Relaxed structures: P63/mmc V2GaC(0001) on Fm-3m Cu(111)

3 cells of V2GaC(0001) on 4 of Cu(111), with [01-10] along [10-1]; the film is strained by +0.1% and +0.1% in the plane and −0.1% along its normal. The learned potential PET-MAD placed the film on the substrate, for up to three pairs of terminations. DFT then relaxed up to 6 Å on each side of the interface, with the rest of the substrate held and the rest of the film rigid, and the same atoms of each slab alone.

The interface (6 C, 24 Cu, 6 Ga and 12 V atoms), relaxed in r2SCAN+rVV10:
48
Lattice="5.0479 0 0 -2.5239 4.3716 0 0 0 38.4" pbc="T T F"
Cu 1.262 0.724 7.675
Cu 3.787 0.724 7.675
Cu 0.001 2.909 7.675
Cu 2.525 2.909 7.675
Cu 0 1.452 9.703
Cu 2.524 1.452 9.703
Cu -1.262 3.638 9.703
Cu 1.262 3.638 9.703
Cu 0.005 0.002 11.735
Cu 2.529 0.002 11.735
Cu -1.257 2.188 11.735
Cu 1.267 2.188 11.735
Cu 1.278 0.723 13.779
Cu 3.799 0.733 13.781
Cu 0.009 2.91 13.787
Cu 2.527 2.915 13.78
Cu 0.052 1.444 15.837
Cu 2.545 1.454 15.834
Cu -1.268 3.613 15.835
Cu 1.267 3.669 15.837
Cu 2.398 0.002 17.883
Cu -1.166 2.06 17.891
Cu 1.356 2.299 17.895
Cu -2.51 4.361 17.94
V 0.811 1.412 20.105
V 3.334 2.956 20.096
V 0.891 4.37 20.096
C 2.52 1.456 21.14
C -0.004 2.915 21.139
C 2.52 4.369 21.229
V 4.193 1.466 22.281
V 1.67 2.899 22.281
V -0.832 4.367 22.28
Ga 0.832 1.449 24.372
Ga 3.356 2.914 24.373
Ga 0.839 4.367 24.373
V 4.199 1.452 26.453
V 1.675 2.91 26.453
V -0.849 4.367 26.453
C 2.516 1.452 27.555
C -0.008 2.91 27.555
C 2.516 4.367 27.555
V 0.836 1.452 28.654
V 3.36 2.909 28.654
V 0.836 4.366 28.654
Ga -0.838 1.455 30.74
Ga 1.686 2.912 30.74
Ga -0.838 4.369 30.74

The strained slab of P63/mmc V2GaC(0001) alone (6 C, 6 Ga and 12 V atoms), relaxed in r2SCAN+rVV10:
24
Lattice="5.0479 0 0 -2.5239 4.3716 0 0 0 24" pbc="T T F"
V 3.35 0.011 6.697
V 0.826 1.468 6.697
V 3.35 2.926 6.697
C 5.031 0.009 7.72
C 2.507 1.466 7.72
C -0.017 2.923 7.72
V 1.665 0.007 8.848
V 4.189 1.465 8.848
V 1.665 2.922 8.848
Ga 3.348 0.008 10.947
Ga 0.824 1.465 10.947
Ga 3.348 2.922 10.947
V 1.664 0.006 13.022
V 4.188 1.463 13.022
V 1.664 2.92 13.022
C 5.029 0.006 14.124
C 2.505 1.463 14.124
C -0.019 2.92 14.124
V 3.349 0.005 15.223
V 0.825 1.462 15.223
V 3.349 2.92 15.223
Ga 1.675 0.008 17.309
Ga 4.199 1.465 17.309
Ga 1.675 2.922 17.309
